Relaxed structures from a DFT study of interstitial Mg at the threading edge (a-type) dislocation in GaN (P63mc)

They can include metastable forms and reference structures, such as a clean host or a free molecule. Learned potentials proposed many of the starting structures, and made any amorphous part.

The defect in the dipole's cell (Ga340MgN340, charge +1, net moment 1 μB), relaxed in r2SCAN:
681
Lattice="27.1054 0 -0.0001 1.511 27.6512 -0.0001 0 0 10.3674" pbc="T T T"
Ga 16.186 1.617 0
Ga 19.521 1.555 0
Ga 22.864 1.609 0
Ga 12.816 1.775 0
Ga 26.252 1.763 0
Ga 2.559 1.947 -0.001
Ga 9.424 1.956 -0.001
Ga 7.866 4.758 -0.001
Ga 17.975 9.807 -0.001
Ga 21.073 9.776 -0.001
Ga 24.163 9.852 -0.001
Ga 19.52 12.55 0
Ga 22.577 12.572 0
Ga 16.488 12.68 0
Ga 18.026 15.399 0.003
Ga 24.043 15.447 0.002
Ga 12.067 15.855 -0.001
Ga 2.906 15.966 -0.001
Ga 9.042 16.009 0
Ga 19.572 18.078 0.009
Ga 22.484 18.107 0.006
Ga 13.655 18.6 0.002
Ga 1.312 18.68 0.002
Ga 10.602 18.746 0.002
Ga 4.396 18.795 0.001
Ga 7.505 18.815 0.001
Ga 23.673 21.128 -0.001
Ga 15.374 21.315 0.013
Ga 26.693 21.365 0.012
Ga 2.729 21.503 0.003
Ga 12.26 21.461 0.003
Ga 5.911 21.567 0.001
Ga 9.095 21.551 0.002
Ga 21.043 23.787 0.032
Ga 17.486 23.912 0.016
Ga 24.592 23.938 0.016
Ga 14.106 24.103 0.005
Ga 27.987 24.13 0.005
Ga 10.79 24.244 0.001
Ga 4.215 24.262 0.001
Ga 7.506 24.299 0
Ga 19.33 26.504 0.006
Ga 22.737 26.509 0.005
Ga 15.926 26.67 0.005
Ga 26.157 26.679 0.005
Ga 2.456 26.861 0.003
Ga 12.541 26.854 0.002
Ga 5.839 27.009 0
Ga 9.171 27.007 0
Mg 21.013 20.971 0.127
N 2.091 7.361 1.95
N 5.212 7.796 1.948
N 6.78 7.806 1.948
N 17.977 9.816 1.944
N 21.077 9.782 1.943
N 24.168 9.861 1.942
N 14.906 9.952 1.945
N 11.878 10.142 1.943
N 27.21 10.053 1.941
N 3.035 10.374 1.921
N 8.943 10.416 1.921
N 5.988 10.648 1.897
N 19.525 12.563 1.935
N 22.572 12.586 1.935
N 16.501 12.702 1.941
N 25.582 12.775 1.938
N 13.507 12.911 1.942
N 1.436 13.064 1.934
N 10.532 13.132 1.936
N 4.438 13.291 1.926
N 7.526 13.312 1.927
N 21.036 15.296 1.915
N 18.041 15.428 1.936
N 24.025 15.474 1.935
N 15.076 15.679 1.943
N 26.978 15.78 1.939
N 12.082 15.877 1.941
N 2.889 15.988 1.937
N 9.056 16.03 1.938
N 5.971 16.067 1.937
N 19.573 18.101 1.927
N 22.484 18.123 1.924
N 16.677 18.435 1.938
N 25.377 18.496 1.936
N 13.668 18.621 1.945
N 1.299 18.697 1.943
N 4.391 18.804 1.944
N 7.509 18.824 1.945
N 10.613 18.759 1.945
N 18.52 21.147 1.945
N 23.531 21.173 1.946
N 19.521 1.525 1.965
N 16.194 1.583 1.966
N 22.857 1.572 1.966
N 12.818 1.748 1.965
N 26.251 1.73 1.964
N 2.562 1.918 1.966
N 9.421 1.931 1.967
N 5.995 2.096 1.973
N 17.883 4.276 1.959
N 21.164 4.263 1.958
N 24.47 4.335 1.959
N 14.589 4.369 1.96
N 0.729 4.498 1.962
N 11.244 4.535 1.962
N 4.168 4.711 1.97
N 7.818 4.729 1.971
N 19.524 7.009 1.952
N 22.732 7.032 1.952
N 16.324 7.073 1.953
N 25.953 7.145 1.952
N 13.122 7.21 1.954
N 9.893 7.411 1.951
N 15.438 21.308 1.964
N 26.631 21.353 1.964
N 2.708 21.495 1.955
N 9.103 21.547 1.954
N 12.284 21.458 1.956
N 5.907 21.561 1.954
N 21.033 23.611 1.985
N 17.487 23.888 1.974
N 24.586 23.906 1.973
N 14.115 24.074 1.964
N 27.978 24.095 1.964
N 4.21 24.237 1.961
N 10.797 24.223 1.961
N 7.507 24.281 1.961
N 19.35 26.45 1.975
N 22.717 26.451 1.975
N 15.935 26.638 1.968
N 26.148 26.64 1.968
N 2.45 26.825 1.965
N 12.548 26.823 1.965
N 5.834 26.98 1.966
N 9.177 26.979 1.966
Ga 19.866 19.915 2.485
Ga 22.189 19.936 2.483
Ga 17.85 0.674 2.594
Ga 21.194 0.674 2.594
Ga 14.468 0.832 2.594
Ga 24.59 0.831 2.594
Ga 0.893 1.012 2.595
Ga 11.081 1.013 2.594
Ga 4.31 1.183 2.591
Ga 7.679 1.183 2.591
Ga 16.218 3.438 2.591
Ga 19.521 3.38 2.591
Ga 22.83 3.425 2.591
Ga 12.881 3.591 2.591
Ga 26.186 3.571 2.591
Ga 2.484 3.759 2.595
Ga 9.498 3.775 2.595
Ga 5.995 3.975 2.596
Ga 17.909 6.122 2.591
Ga 21.134 6.107 2.591
Ga 14.687 6.216 2.59
Ga 24.372 6.178 2.59
Ga 0.528 6.335 2.589
Ga 11.45 6.378 2.589
Ga 3.818 6.535 2.59
Ga 8.175 6.555 2.591
Ga 19.519 8.848 2.592
Ga 16.402 8.915 2.593
Ga 22.649 8.869 2.592
Ga 25.756 8.981 2.593
Ga 13.323 9.054 2.593
Ga 1.7 9.186 2.594
Ga 10.29 9.244 2.594
Ga 4.611 9.552 2.586
Ga 7.378 9.568 2.586
Ga 17.978 11.647 2.592
Ga 21.057 11.608 2.591
Ga 24.131 11.69 2.592
Ga 14.942 11.793 2.593
Ga 27.154 11.893 2.59
Ga 11.943 11.992 2.59
Ga 3.009 12.193 2.589
Ga 8.971 12.236 2.589
Ga 5.988 12.403 2.588
Ga 19.51 14.376 2.588
Ga 22.575 14.397 2.588
Ga 16.491 14.532 2.592
Ga 25.588 14.603 2.59
Ga 13.515 14.757 2.59
Ga 1.445 14.893 2.59
Ga 10.524 14.962 2.59
Ga 4.45 15.093 2.591
Ga 7.506 15.114 2.591
Ga 21.036 17.077 2.579
Ga 18.04 17.241 2.589
Ga 24.028 17.287 2.588
Ga 15.108 17.522 2.59
Ga 26.956 17.613 2.589
Ga 12.099 17.712 2.591
Ga 2.875 17.808 2.592
Ga 5.957 17.886 2.592
Ga 9.046 17.851 2.592
Ga 16.912 20.249 2.612
Ga 25.149 20.304 2.612
Ga 13.809 20.45 2.597
Ga 1.163 20.517 2.597
Ga 4.328 20.629 2.593
Ga 10.668 20.588 2.593
Ga 7.503 20.651 2.592
Ga 19.107 22.913 2.599
Ga 22.959 22.936 2.6
Ga 15.725 23.127 2.593
Ga 26.355 23.167 2.594
Ga 2.584 23.322 2.592
Ga 12.411 23.288 2.591
Ga 5.871 23.393 2.591
Ga 9.137 23.38 2.591
Ga 21.032 25.546 2.603
Ga 17.586 25.725 2.6
Ga 24.487 25.74 2.6
Ga 14.192 25.907 2.596
Ga 27.9 25.925 2.596
Ga 4.176 26.076 2.592
Ga 7.506 26.123 2.591
Ga 10.829 26.064 2.592
N 17.913 6.124 4.544
N 21.127 6.112 4.544
N 14.712 6.215 4.543
N 24.347 6.182 4.542
N 0.445 6.326 4.538
N 11.535 6.364 4.539
N 3.56 6.492 4.518
N 8.438 6.511 4.519
N 19.516 8.843 4.537
N 16.404 8.905 4.536
N 22.642 8.864 4.536
N 13.342 9.039 4.535
N 25.739 8.97 4.533
N 1.661 9.167 4.529
N 10.333 9.221 4.53
N 4.539 9.537 4.498
N 7.453 9.553 4.498
N 17.969 11.632 4.531
N 21.056 11.598 4.531
N 24.138 11.676 4.53
N 14.937 11.78 4.534
N 27.157 11.881 4.53
N 11.941 11.973 4.533
N 3.004 12.19 4.52
N 8.978 12.23 4.521
N 5.989 12.368 4.508
N 19.501 14.353 4.521
N 22.586 14.376 4.521
N 16.49 14.526 4.531
N 25.591 14.599 4.529
N 13.512 14.742 4.534
N 1.448 14.886 4.528
N 10.519 14.953 4.531
N 4.455 15.079 4.525
N 7.499 15.099 4.525
N 21.038 17.02 4.498
N 18.077 17.249 4.519
N 23.994 17.296 4.519
N 15.135 17.514 4.536
N 26.931 17.61 4.533
N 12.109 17.704 4.538
N 2.865 17.803 4.535
N 9.044 17.844 4.536
N 5.951 17.881 4.535
N 20.239 19.872 4.486
N 21.821 19.884 4.486
N 28.202 20.52 4.55
N 4.306 20.633 4.546
N 10.689 20.588 4.547
N 7.501 20.654 4.545
N 17.847 0.69 4.56
N 21.196 0.692 4.56
N 14.471 0.849 4.558
N 24.586 0.853 4.557
N 0.889 1.037 4.558
N 11.084 1.034 4.558
N 4.314 1.214 4.562
N 7.675 1.212 4.562
N 19.52 3.391 4.552
N 22.828 3.44 4.552
N 16.219 3.45 4.552
N 12.891 3.603 4.552
N 26.176 3.587 4.552
N 2.469 3.772 4.559
N 9.513 3.784 4.56
N 5.996 4.033 4.572
N 17.105 20.248 4.56
N 24.961 20.305 4.559
N 13.878 20.448 4.551
N 19.197 22.932 4.566
N 22.871 22.955 4.566
N 15.769 23.135 4.56
N 26.313 23.179 4.559
N 2.566 23.336 4.554
N 12.428 23.298 4.555
N 5.866 23.406 4.551
N 9.14 23.391 4.551
N 21.032 25.566 4.575
N 17.599 25.734 4.566
N 24.474 25.753 4.566
N 14.201 25.924 4.56
N 27.89 25.947 4.559
N 4.174 26.1 4.557
N 7.505 26.142 4.556
N 10.829 26.084 4.558
Ga 4.884 7.714 5.083
Ga 7.111 7.73 5.084
Ga 16.187 1.613 5.183
Ga 19.521 1.552 5.183
Ga 22.862 1.605 5.183
Ga 12.818 1.773 5.184
Ga 26.251 1.76 5.184
Ga 2.558 1.944 5.183
Ga 9.425 1.954 5.183
Ga 5.995 2.131 5.18
Ga 17.882 4.292 5.181
Ga 21.162 4.281 5.181
Ga 14.593 4.386 5.179
Ga 24.465 4.356 5.179
Ga 0.711 4.513 5.176
Ga 11.263 4.547 5.176
Ga 4.122 4.74 5.183
Ga 7.866 4.757 5.183
Ga 19.522 7.014 5.18
Ga 22.719 7.037 5.179
Ga 16.335 7.074 5.179
Ga 25.909 7.147 5.177
Ga 13.168 7.208 5.177
Ga 1.945 7.353 5.177
Ga 10.043 7.4 5.177
Ga 17.974 9.807 5.183
Ga 21.073 9.774 5.183
Ga 14.91 9.941 5.182
Ga 24.164 9.851 5.183
Ga 27.194 10.044 5.182
Ga 11.895 10.127 5.181
Ga 3.013 10.373 5.176
Ga 8.968 10.413 5.176
Ga 5.99 10.572 5.164
Ga 19.518 12.544 5.184
Ga 22.579 12.566 5.184
Ga 16.494 12.69 5.183
Ga 25.589 12.764 5.182
Ga 13.498 12.891 5.182
Ga 1.446 13.054 5.18
Ga 10.525 13.12 5.181
Ga 4.453 13.262 5.179
Ga 7.514 13.282 5.179
Ga 21.037 15.257 5.186
Ga 18.049 15.418 5.181
Ga 24.021 15.465 5.18
Ga 15.071 15.658 5.183
Ga 26.987 15.763 5.182
Ga 12.074 15.858 5.184
Ga 2.9 15.97 5.183
Ga 9.044 16.011 5.184
Ga 5.97 16.052 5.182
Ga 19.643 18.099 5.162
Ga 22.417 18.12 5.164
Ga 16.716 18.406 5.191
Ga 25.342 18.471 5.191
Ga 13.685 18.601 5.187
Ga 1.284 18.681 5.187
Ga 10.615 18.745 5.186
Ga 4.385 18.795 5.185
Ga 7.506 18.815 5.185
Ga 18.827 21.107 5.181
Ga 23.231 21.133 5.18
Ga 15.539 21.295 5.176
Ga 26.535 21.343 5.177
Ga 2.676 21.496 5.184
Ga 9.109 21.547 5.184
Ga 12.315 21.453 5.184
Ga 5.899 21.563 5.184
Ga 21.032 23.69 5.194
Ga 17.51 23.895 5.197
Ga 24.564 23.916 5.197
Ga 14.125 24.085 5.188
Ga 27.967 24.112 5.188
Ga 10.798 24.237 5.185
Ga 4.207 24.254 5.185
Ga 7.506 24.294 5.184
Ga 19.34 26.49 5.186
Ga 22.726 26.493 5.186
Ga 15.932 26.665 5.189
Ga 26.15 26.672 5.189
Ga 12.546 26.848 5.186
Ga 2.451 26.853 5.186
Ga 5.838 27.005 5.183
Ga 9.173 27.003 5.183
N 19.521 1.525 7.149
N 16.194 1.584 7.149
N 22.857 1.572 7.149
N 12.819 1.746 7.149
N 26.25 1.729 7.148
N 2.561 1.917 7.15
N 17.883 4.276 7.142
N 21.164 4.263 7.142
N 24.47 4.335 7.143
N 14.589 4.369 7.144
N 0.729 4.497 7.145
N 11.245 4.535 7.146
N 19.524 7.009 7.135
N 22.732 7.031 7.135
N 16.324 7.073 7.136
N 25.953 7.145 7.136
N 13.122 7.21 7.137
N 2.091 7.361 7.133
N 9.893 7.411 7.134
N 5.212 7.796 7.131
N 6.78 7.806 7.132
N 17.977 9.816 7.128
N 21.077 9.781 7.127
N 24.169 9.861 7.126
N 14.907 9.953 7.129
N 11.878 10.142 7.126
N 27.209 10.054 7.124
N 3.035 10.375 7.104
N 8.943 10.416 7.105
N 5.988 10.649 7.08
N 19.525 12.562 7.12
N 22.572 12.585 7.119
N 16.503 12.704 7.123
N 25.58 12.778 7.12
N 13.508 12.912 7.126
N 1.435 13.066 7.118
N 10.532 13.133 7.119
N 4.437 13.291 7.11
N 7.526 13.312 7.11
N 21.036 15.29 7.109
N 18.047 15.431 7.113
N 24.018 15.478 7.112
N 15.079 15.681 7.126
N 26.975 15.782 7.122
N 12.084 15.878 7.125
N 2.888 15.989 7.121
N 9.056 16.03 7.122
N 5.97 16.068 7.121
N 19.589 18.107 7.08
N 22.466 18.131 7.082
N 16.688 18.431 7.127
N 25.366 18.493 7.126
N 13.674 18.621 7.129
N 1.293 18.697 7.127
N 4.388 18.804 7.127
N 7.509 18.824 7.128
N 10.615 18.759 7.128
N 18.621 21.128 7.107
N 23.434 21.154 7.107
N 15.456 21.313 7.118
N 26.614 21.358 7.118
N 2.701 21.495 7.132
N 9.105 21.547 7.134
N 12.291 21.458 7.132
N 5.906 21.561 7.134
N 14.12 24.07 7.148
N 27.973 24.092 7.148
N 4.208 24.236 7.144
N 10.798 24.222 7.145
N 7.507 24.28 7.144
N 2.449 26.824 7.148
N 12.549 26.822 7.149
N 5.834 26.979 7.15
N 9.178 26.978 7.15
N 9.421 1.93 7.15
N 5.995 2.095 7.156
N 4.167 4.711 7.154
N 7.819 4.729 7.154
N 21.032 23.619 7.181
N 17.505 23.869 7.167
N 24.568 23.889 7.165
N 19.349 26.452 7.157
N 22.717 26.453 7.157
N 15.938 26.633 7.153
N 26.144 26.636 7.152
Ga 17.849 0.673 7.775
Ga 21.195 0.673 7.774
Ga 14.47 0.829 7.776
Ga 24.589 0.828 7.776
Ga 0.893 1.011 7.777
Ga 11.081 1.012 7.777
Ga 4.31 1.182 7.774
Ga 7.679 1.183 7.774
Ga 16.218 3.438 7.774
Ga 19.521 3.38 7.775
Ga 22.831 3.424 7.774
Ga 12.882 3.59 7.775
Ga 26.185 3.57 7.775
Ga 2.483 3.758 7.779
Ga 9.498 3.775 7.779
Ga 5.995 3.974 7.779
Ga 17.909 6.122 7.774
Ga 21.134 6.107 7.774
Ga 14.687 6.216 7.774
Ga 24.373 6.178 7.773
Ga 0.528 6.335 7.772
Ga 11.45 6.378 7.772
Ga 3.818 6.535 7.773
Ga 8.175 6.555 7.774
Ga 19.519 8.848 7.776
Ga 16.402 8.915 7.777
Ga 22.649 8.869 7.776
Ga 25.756 8.981 7.777
Ga 13.323 9.054 7.777
Ga 1.7 9.186 7.777
Ga 10.291 9.244 7.777
Ga 4.611 9.552 7.77
Ga 7.378 9.568 7.769
Ga 17.977 11.646 7.777
Ga 21.057 11.607 7.776
Ga 24.132 11.689 7.776
Ga 14.943 11.794 7.775
Ga 27.152 11.894 7.773
Ga 11.943 11.992 7.774
Ga 3.009 12.194 7.772
Ga 8.972 12.236 7.772
Ga 5.988 12.403 7.772
Ga 19.507 14.372 7.777
Ga 22.578 14.394 7.776
Ga 16.493 14.533 7.774
Ga 25.586 14.605 7.773
Ga 13.516 14.758 7.773
Ga 1.443 14.893 7.773
Ga 10.524 14.963 7.774
Ga 4.449 15.094 7.775
Ga 7.506 15.115 7.775
Ga 21.035 17.07 7.767
Ga 18.046 17.237 7.778
Ga 24.021 17.283 7.778
Ga 15.11 17.522 7.777
Ga 26.954 17.612 7.777
Ga 12.1 17.713 7.775
Ga 2.873 17.809 7.776
Ga 5.956 17.887 7.775
Ga 9.046 17.852 7.775
Ga 19.783 19.838 7.849
Ga 22.272 19.864 7.849
Ga 16.914 20.258 7.753
Ga 25.146 20.314 7.753
Ga 1.156 20.521 7.767
Ga 13.816 20.454 7.767
Ga 4.326 20.63 7.771
Ga 10.67 20.589 7.771
Ga 7.503 20.651 7.772
Ga 19.146 22.899 7.791
Ga 22.923 22.923 7.789
Ga 15.732 23.125 7.776
Ga 26.349 23.165 7.776
Ga 2.582 23.321 7.774
Ga 12.413 23.287 7.773
Ga 5.871 23.392 7.773
Ga 9.137 23.379 7.773
Ga 21.032 25.544 7.76
Ga 17.592 25.716 7.775
Ga 24.481 25.731 7.775
Ga 14.194 25.906 7.776
Ga 27.899 25.924 7.776
Ga 4.175 26.075 7.775
Ga 7.506 26.123 7.774
Ga 10.829 26.063 7.775
N 17.845 0.695 9.743
N 21.198 0.698 9.743
N 14.471 0.852 9.74
N 24.587 0.857 9.74
N 0.89 1.042 9.741
N 11.083 1.038 9.741
N 4.314 1.217 9.745
N 7.674 1.215 9.745
N 19.52 3.393 9.736
N 22.828 3.443 9.735
N 16.219 3.453 9.736
N 12.891 3.604 9.736
N 26.176 3.589 9.735
N 2.47 3.774 9.742
N 9.513 3.786 9.743
N 17.914 6.125 9.728
N 21.127 6.113 9.727
N 14.712 6.215 9.726
N 24.346 6.183 9.726
N 0.445 6.326 9.722
N 11.535 6.363 9.723
N 3.56 6.492 9.702
N 8.438 6.511 9.703
N 19.517 8.843 9.72
N 16.405 8.905 9.72
N 22.642 8.864 9.719
N 13.34 9.036 9.718
N 25.739 8.97 9.717
N 1.662 9.165 9.712
N 10.332 9.219 9.713
N 4.54 9.535 9.681
N 7.453 9.552 9.682
N 17.971 11.634 9.716
N 21.056 11.6 9.714
N 24.136 11.678 9.714
N 14.933 11.772 9.716
N 27.162 11.874 9.713
N 11.938 11.97 9.716
N 3.007 12.186 9.703
N 8.977 12.228 9.704
N 5.99 12.366 9.691
N 19.502 14.363 9.708
N 22.585 14.386 9.707
N 16.473 14.507 9.712
N 25.607 14.581 9.71
N 13.5 14.733 9.717
N 1.458 14.878 9.711
N 10.514 14.949 9.714
N 4.46 15.075 9.708
N 7.499 15.096 9.709
N 21.037 17.077 9.686
N 18.021 17.206 9.703
N 24.047 17.255 9.702
N 15.092 17.496 9.719
N 26.972 17.592 9.716
N 12.088 17.697 9.72
N 2.884 17.796 9.717
N 9.038 17.84 9.718
N 5.956 17.878 9.717
N 19.599 19.837 9.715
N 22.453 19.871 9.716
N 16.795 20.244 9.7
N 25.262 20.306 9.7
N 13.776 20.448 9.723
N 1.194 20.52 9.722
N 4.335 20.632 9.725
N 10.656 20.587 9.726
N 7.5 20.653 9.726
N 15.741 23.141 9.748
N 26.342 23.187 9.747
N 2.58 23.343 9.738
N 12.414 23.304 9.738
N 5.87 23.409 9.735
N 9.136 23.394 9.735
N 21.034 25.595 9.744
N 17.598 25.737 9.745
N 24.477 25.76 9.744
N 14.195 25.934 9.741
N 27.897 25.958 9.74
N 4.178 26.105 9.74
N 7.505 26.146 9.739
N 10.826 26.09 9.74
N 5.996 4.035 9.755
N 19.188 22.869 9.776
N 22.889 22.906 9.773
Ga 4.885 7.713 10.267
Ga 7.111 7.729 10.268
Ga 5.99 10.571 10.347
Ga 5.995 2.133 10.364
Ga 17.882 4.293 10.364
Ga 21.162 4.282 10.364
Ga 14.593 4.386 10.362
Ga 24.465 4.357 10.363
Ga 0.711 4.514 10.36
Ga 11.263 4.547 10.36
Ga 4.122 4.741 10.366
Ga 19.522 7.014 10.364
Ga 22.718 7.037 10.363
Ga 16.335 7.075 10.363
Ga 25.909 7.147 10.361
Ga 13.167 7.207 10.361
Ga 1.946 7.352 10.361
Ga 10.043 7.4 10.361
Ga 14.908 9.937 10.366
Ga 27.196 10.04 10.366
Ga 11.894 10.125 10.365
Ga 3.014 10.371 10.36
Ga 8.968 10.411 10.359
Ga 25.595 12.754 10.366
Ga 13.495 12.886 10.365
Ga 1.449 13.049 10.363
Ga 10.523 13.117 10.364
Ga 4.454 13.26 10.363
Ga 7.514 13.281 10.363
Ga 21.037 15.287 10.361
Ga 15.058 15.647 10.366
Ga 26.998 15.753 10.365
Ga 5.972 16.05 10.366
Ga 16.663 18.392 10.362
Ga 25.392 18.459 10.362
Ga 18.373 21.089 10.366
